Relaxed structures: P-3m1 Sb2Te(0001) on Im-3m W(110)

3 cells of Sb2Te(0001) on 7 of W(110), with [11-20] along [1-10]; the film is strained by +3.5% and −1.4% in the plane and −1.3% along its normal. The learned potential PET-MAD placed the film on the substrate, for up to three pairs of terminations. DFT then relaxed up to 6 Å on each side of the interface, with the rest of the substrate held and the rest of the film rigid, and the same atoms of each slab alone.

The interface (18 Sb, 9 Te and 42 W atoms), relaxed in r2SCAN+rVV10:
69
Lattice="-3.6475 2.5792 0 -8.2069 -7.7376 0 0 0 43.2" pbc="T T F"
W -10.03 -6.445 7.472
W -7.294 -6.445 7.472
W -8.206 -3.866 7.472
W -5.47 -3.866 7.472
W -6.382 -1.287 7.472
W -3.647 -1.287 7.472
W -4.559 1.292 7.472
W -8.206 -7.736 9.623
W -9.118 -5.157 9.623
W -6.382 -5.157 9.623
W -7.294 -2.578 9.623
W -4.558 -2.578 9.623
W -5.47 0.001 9.623
W -2.734 0.001 9.623
W -7.295 -6.448 11.851
W -8.207 -3.869 11.851
W -5.471 -3.869 11.851
W -6.383 -1.29 11.851
W -3.648 -1.29 11.851
W -4.559 1.29 11.851
W -1.824 1.29 11.851
W -8.204 -7.732 14.094
W -9.116 -5.157 14.094
W -6.379 -5.161 14.095
W -7.291 -2.58 14.088
W -4.558 -2.577 14.087
W -5.467 0.005 14.086
W -2.731 0.005 14.093
W -10.03 -6.447 16.33
W -7.29 -6.444 16.34
W -8.196 -3.867 16.341
W -5.47 -3.877 16.313
W -6.373 -1.28 16.324
W -3.646 -1.288 16.31
W -4.555 1.295 16.333
W -8.213 -7.711 18.539
W -9.122 -5.156 18.529
W -6.331 -5.152 18.536
W -7.261 -2.557 18.507
W -4.568 -2.559 18.477
W -5.468 0.002 18.536
W -2.724 -0.011 18.503
Sb -7.681 -4.32 20.834
Sb -2.856 1.405 20.919
Sb -3.45 -2.615 20.968
Sb -8.533 -2.118 22.478
Sb -4.518 -0.4 22.536
Sb -8.721 -6.495 22.579
Sb -9.874 -4.302 24.587
Sb -6.074 -2.488 24.567
Sb -2.083 -0.752 24.598
Sb -7.435 -4.549 26.138
Sb -3.484 -2.829 26.138
Sb -3.18 1.469 26.138
Te -8.828 -6.513 28.648
Te -8.524 -2.215 28.648
Te -4.573 -0.495 28.648
Sb -9.95 -4.232 30.318
Sb -5.999 -2.513 30.318
Sb -2.047 -0.794 30.318
Te -7.464 -4.584 32.218
Te -3.513 -2.864 32.218
Te -3.209 1.435 32.218
Sb -8.903 -6.63 34.163
Sb -8.599 -2.331 34.163
Sb -4.648 -0.611 34.163
Te -10.047 -4.372 35.814
Te -6.095 -2.652 35.814
Te -2.144 -0.933 35.814

The strained slab of P-3m1 Sb2Te(0001) alone (18 Sb and 9 Te atoms), relaxed in r2SCAN+rVV10:
27
Lattice="-3.6475 2.5792 0 -8.2069 -7.7376 0 0 0 28" pbc="T T F"
Sb -7.343 -4.446 6.476
Sb -3.392 -2.727 6.475
Sb -3.088 1.571 6.474
Sb -8.776 -6.472 7.985
Sb -8.472 -2.173 7.987
Sb -4.521 -0.454 7.985
Sb -9.914 -4.221 10.294
Sb -5.963 -2.501 10.294
Sb -2.011 -0.782 10.294
Sb -7.398 -4.53 11.797
Sb -3.447 -2.811 11.797
Sb -3.143 1.488 11.797
Te -8.791 -6.495 14.308
Te -8.487 -2.196 14.308
Te -4.535 -0.477 14.308
Sb -9.913 -4.214 15.977
Sb -5.961 -2.494 15.977
Sb -2.01 -0.775 15.977
Te -7.427 -4.565 17.877
Te -3.475 -2.846 17.877
Te -3.171 1.453 17.877
Sb -8.866 -6.611 19.822
Sb -8.562 -2.312 19.822
Sb -4.61 -0.593 19.822
Te -10.009 -4.353 21.474
Te -6.058 -2.634 21.474
Te -2.106 -0.914 21.474

The interface (18 Sb, 9 Te and 42 W atoms), relaxed in r2SCAN+rVV10:
69
Lattice="-3.6475 2.5792 0 -8.2069 -7.7376 0 0 0 43.2" pbc="T T F"
W -10.03 -6.445 6.961
W -7.294 -6.445 6.961
W -8.206 -3.866 6.961
W -5.47 -3.866 6.961
W -6.382 -1.287 6.961
W -3.647 -1.287 6.961
W -4.559 1.292 6.961
W -8.206 -7.736 9.112
W -9.118 -5.157 9.112
W -6.382 -5.157 9.112
W -7.294 -2.578 9.112
W -4.558 -2.578 9.112
W -5.47 0.001 9.112
W -2.734 0.001 9.112
W -7.295 -6.448 11.34
W -8.207 -3.869 11.34
W -5.471 -3.869 11.34
W -6.383 -1.29 11.34
W -3.648 -1.29 11.34
W -4.559 1.29 11.34
W -1.824 1.29 11.34
W -9.128 -5.169 13.579
W -6.389 -5.168 13.562
W -7.295 -2.575 13.562
W -4.556 -2.575 13.581
W -5.47 0.005 13.592
W -2.738 -0.003 13.592
W -3.655 2.568 13.592
W -7.295 -6.445 15.801
W -8.232 -3.902 15.762
W -5.456 -3.844 15.76
W -6.393 -1.302 15.803
W -4.564 1.286 15.827
W -3.652 -1.29 15.875
W -1.831 1.28 15.875
W -6.362 -5.131 17.897
W -7.331 -2.621 17.895
W -5.492 -0.022 18.033
W -3.648 2.577 18.042
W -9.112 -5.141 18.077
W -4.582 -2.612 18.086
W -2.744 -0.006 18.099
Te -7.141 -6.234 20.17
Te -6.551 -1.532 20.182
Te -4.587 1.28 20.203
Sb -2.131 0.889 22.388
Sb -3.688 -1.266 23.104
Sb -8.06 -3.781 23.504
Te -9.594 -5.701 24.945
Te -5.664 -3.963 24.988
Te -5.32 0.32 25.062
Sb -7.146 -6.122 26.922
Sb -6.842 -1.823 26.922
Sb -2.891 -0.104 26.922
Te -8.269 -3.839 28.592
Te -4.318 -2.119 28.592
Te -4.014 2.179 28.592
Sb -9.662 -5.806 31.106
Sb -5.71 -4.087 31.106
Sb -5.406 0.212 31.106
Sb -7.148 -6.118 32.593
Sb -6.844 -1.819 32.593
Sb -2.892 -0.1 32.593
Sb -8.287 -3.871 34.886
Sb -4.336 -2.152 34.886
Sb -4.032 2.147 34.886
Sb -9.728 -5.907 36.38
Sb -5.776 -4.188 36.38
Sb -5.473 0.111 36.38

The strained slab of P-3m1 Sb2Te(0001) alone (18 Sb and 9 Te atoms), relaxed in r2SCAN+rVV10:
27
Lattice="-3.6475 2.5792 0 -8.2069 -7.7376 0 0 0 28" pbc="T T F"
Te -7.171 -6.086 6.491
Te -6.867 -1.789 6.492
Te -2.916 -0.069 6.494
Sb -8.293 -3.815 8.141
Sb -4.341 -2.096 8.141
Sb -4.037 2.205 8.141
Te -9.758 -5.874 10.086
Te -5.807 -4.155 10.087
Te -5.502 0.145 10.087
Sb -7.26 -6.217 12.019
Sb -6.956 -1.918 12.019
Sb -3.005 -0.199 12.019
Te -8.383 -3.934 13.689
Te -4.432 -2.214 13.689
Te -4.128 2.084 13.689
Sb -9.776 -5.901 16.204
Sb -5.824 -4.181 16.204
Sb -5.52 0.117 16.204
Sb -7.262 -6.213 17.69
Sb -6.958 -1.914 17.69
Sb -3.006 -0.195 17.69
Sb -8.401 -3.966 19.983
Sb -4.45 -2.247 19.983
Sb -4.146 2.052 19.983
Sb -9.842 -6.002 21.478
Sb -5.89 -4.283 21.478
Sb -5.587 0.016 21.478
